PdPtSn2S6 (Cm)

This crystal was modelled from PdSiS3 (C2/m; itself a constructed crystal) by replacing 50% of the Pd by Pt in an ordered pattern, then replacing Si by Sn.

Method
The geometry is from r2SCAN+rVV10 (VASP, 500 eV cutoff) under symmetry constraints. Single-point runs followed with the hybrid HSE06 (VASP) and the hybrid HSE12 (VASP). Values from rev-vdW-DF2 (VASP) follow a separate relaxation.

Computing times, on virtual CPUs of a shared AMD EPYC server
Method | k-points | One run
r2SCAN+rVV10 (VASP) | 7×7×3 | 4.2 min on 8 CPUs
rev-vdW-DF2 (VASP) | 7×7×3 | 2.4 min on 6 CPUs
r2SCAN-L (VASP) | 7×7×3 | 9.5 min on 2 CPUs
HSE12 (VASP) | 4×4×2 | 9.3 min on 16 CPUs
HSE06 (VASP) | 4×4×2 | 13 min on 16 CPUs
One run is the wall time to compute the 10-atom cell from scratch, at fixed geometry with those k-points, plus any analysis of its bands, orbitals and charges, which differs between methods.

Spin-orbit coupling is left out of the properties listed below, though the crystal holds Pt. The formation energy's elemental references include the S8 molecule. HSE12 is a refit of the screened hybrid HSE06, with more exact exchange.

Properties
Property | r2SCAN+rVV10 | HSE06 | rev-vdW-DF2 | HSE12
Band gap (eV) | 1.12 | 1.96 | 0.85 | 2.30
Formation energy (eV/atom) | −0.481 | n/a | −0.420 | n/a
Volume per atom (Å³) | 23.40 | n/a | 23.43 | n/a
Harmonic-mean electron mass (m_e) | 0.457 | n/a | 0.416 | n/a
Harmonic-mean hole mass (m_e) | 1.14 | n/a | 1.24 | n/a

In r2SCAN+rVV10 the gap is indirect; the valence edge is mainly S p and Pt d; the conduction edge is mainly Pd d and S p. mBJ in the program VASP has no result, as it failed a test of convergence.

Structure
Monoclinic, Cm (No. 8), with a = 14.817 Å, b = 3.592 Å, c = 9.301 Å, β = 109.0°
Sn 2a (0.4149, 0, 0.187), 2a (0.5835, 0, 0.813)
S 2a (0.1326, 0, 0.991), 2a (0.8698, 0, 0.009), 2a (0.3196, 0, 0.355), 2a (0.6791, 0, 0.643), 2a (0.4113, 0, 0.697), 2a (0.5885, 0, 0.305)
Pt 2a (0.1217, 0, 0.476)
Pd 2a (0.8791, 0, 0.524)

Sn has 4 S at 2.39 to 2.45 Å; Pd has 4 S at 2.35 to 2.36 Å; Pt has 4 S at 2.34 Å.